Relaxed structures from a DFT study of atomic N adsorbed on Ge(100)-(2×1), with one Cl on each dimer atom

They can include metastable forms and reference structures, such as a clean host or a free molecule. Learned potentials proposed many of the starting structures, and made any amorphous part.

A slab (Cl8Ge56H16N, net moment 1 μB), relaxed in r2SCAN+rVV10 with the first 32 atoms held:
81
Lattice="11.3135 0 0 0 11.3135 0 0 0 28" pbc="T T F"
H 3.676 0.848 5.005
H 9.331 0.846 5
H 4.809 1.98 5.005
H 10.467 1.982 5
H 0.846 3.675 5
H 6.505 3.676 5.005
H 1.982 4.811 5
H 7.637 4.809 5.005
H 3.675 6.503 5
H 9.333 6.505 5.005
H 4.811 7.639 5
H 10.465 7.637 5.005
H 0.848 9.333 5.005
H 6.503 9.331 5
H 1.98 10.465 5.005
H 7.639 10.467 5
Ge 2.828 0 5.937
Ge 8.485 0 5.937
Ge 0 2.828 5.937
Ge 5.657 2.828 5.937
Ge 2.828 5.657 5.937
Ge 8.485 5.657 5.937
Ge 0 8.485 5.937
Ge 5.657 8.485 5.937
Ge 1.414 1.414 7.351
Ge 7.071 1.414 7.351
Ge 4.243 4.243 7.351
Ge 9.899 4.243 7.351
Ge 1.414 7.071 7.351
Ge 7.071 7.071 7.351
Ge 4.243 9.899 7.351
Ge 9.899 9.899 7.351
Ge 5.659 0.003 8.745
Ge 0.036 5.628 8.745
Ge 11.301 0.001 8.753
Ge 2.811 2.849 8.755
Ge 8.507 2.802 8.772
Ge 5.643 5.672 8.753
Ge 2.842 8.465 8.778
Ge 8.458 8.514 8.756
Ge 4.238 1.43 10.107
Ge 7.072 4.253 10.105
Ge 9.922 7.074 10.054
Ge 1.395 9.894 10.132
Ge 9.907 1.372 10.24
Ge 1.427 4.239 10.246
Ge 4.256 7.059 10.248
Ge 7.045 9.932 10.216
Ge 8.528 5.68 11.436
Ge 2.82 0.011 11.476
Ge 5.644 2.859 11.485
Ge 11.265 8.466 11.508
Ge 0.024 2.781 11.662
Ge 2.845 5.648 11.713
Ge 5.648 8.523 11.676
Ge 8.458 11.301 11.705
Ge 9.846 4.254 12.923
Ge 7.325 7.213 12.927
Ge 1.442 1.304 13.039
Ge 7.002 1.496 12.998
Ge 1.344 7.134 13.011
Ge 4.142 9.95 13.012
Ge 4.35 4.229 13.073
Ge 9.73 9.643 13.053
N 8.656 8.26 13.815
Ge 5.158 0.488 14.226
Ge 7.97 3.391 14.228
Ge 6.299 5.301 14.242
Ge 3.388 2.272 14.315
Ge 11.048 5.827 14.317
Ge 2.247 9.015 14.295
Ge 0.368 10.741 14.299
Ge 9.199 7.257 15.315
Cl 0.834 4.725 15.81
Cl 0.124 0.402 16.213
Cl 5.781 11.216 16.204
Cl 8.536 2.951 16.26
Cl 5.752 5.759 16.281
Cl 2.84 8.463 16.288
Cl 3.203 2.569 16.439
Cl 10.329 8.653 16.551

A slab (Cl8Ge56H16N, net moment 1 μB), relaxed in r2SCAN+rVV10 with the first 32 atoms held:
81
Lattice="11.3135 0 0 0 11.3135 0 0 0 28" pbc="T T F"
H 3.676 0.848 5.005
H 9.331 0.846 5
H 4.809 1.98 5.005
H 10.467 1.982 5
H 0.846 3.675 5
H 6.505 3.676 5.005
H 1.982 4.811 5
H 7.637 4.809 5.005
H 3.675 6.503 5
H 9.333 6.505 5.005
H 4.811 7.639 5
H 10.465 7.637 5.005
H 0.848 9.333 5.005
H 6.503 9.331 5
H 1.98 10.465 5.005
H 7.639 10.467 5
Ge 2.828 0 5.937
Ge 8.485 0 5.937
Ge 0 2.828 5.937
Ge 5.657 2.828 5.937
Ge 2.828 5.657 5.937
Ge 8.485 5.657 5.937
Ge 0 8.485 5.937
Ge 5.657 8.485 5.937
Ge 1.414 1.414 7.351
Ge 7.071 1.414 7.351
Ge 4.243 4.243 7.351
Ge 9.899 4.243 7.351
Ge 1.414 7.071 7.351
Ge 7.071 7.071 7.351
Ge 4.243 9.899 7.351
Ge 9.899 9.899 7.351
Ge 11.31 5.654 8.745
Ge 5.685 11.277 8.746
Ge 11.312 0.012 8.753
Ge 8.511 2.807 8.772
Ge 2.8 2.855 8.756
Ge 5.642 5.671 8.753
Ge 2.848 8.472 8.778
Ge 8.464 8.502 8.756
Ge 4.239 1.391 10.056
Ge 7.06 4.241 10.105
Ge 9.883 7.076 10.107
Ge 1.42 9.919 10.132
Ge 9.94 1.407 10.24
Ge 1.382 4.269 10.216
Ge 4.254 7.058 10.248
Ge 7.074 9.887 10.247
Ge 5.633 2.785 11.438
Ge 2.847 0.048 11.509
Ge 8.454 5.67 11.484
Ge 11.302 8.493 11.475
Ge 0.012 2.857 11.704
Ge 2.79 5.667 11.676
Ge 5.664 8.469 11.714
Ge 8.532 11.29 11.662
Ge 7.059 1.468 12.925
Ge 4.099 3.989 12.927
Ge 9.817 4.312 12.998
Ge 1.362 7.172 13.012
Ge 10.01 9.872 13.037
Ge 4.179 9.969 13.015
Ge 1.668 1.584 13.052
Ge 7.084 6.964 13.073
N 3.052 2.658 13.814
Ge 7.922 3.344 14.229
Ge 6.012 5.015 14.243
Ge 10.823 6.157 14.226
Ge 5.487 0.266 14.321
Ge 9.04 7.928 14.313
Ge 2.295 9.066 14.298
Ge 0.57 10.947 14.299
Ge 4.053 2.115 15.315
Cl 6.589 10.492 15.822
Cl 0.092 5.535 16.205
Cl 10.898 11.204 16.205
Cl 8.36 2.785 16.263
Cl 5.552 5.564 16.281
Cl 2.845 8.47 16.291
Cl 8.741 8.113 16.438
Cl 2.656 0.976 16.546
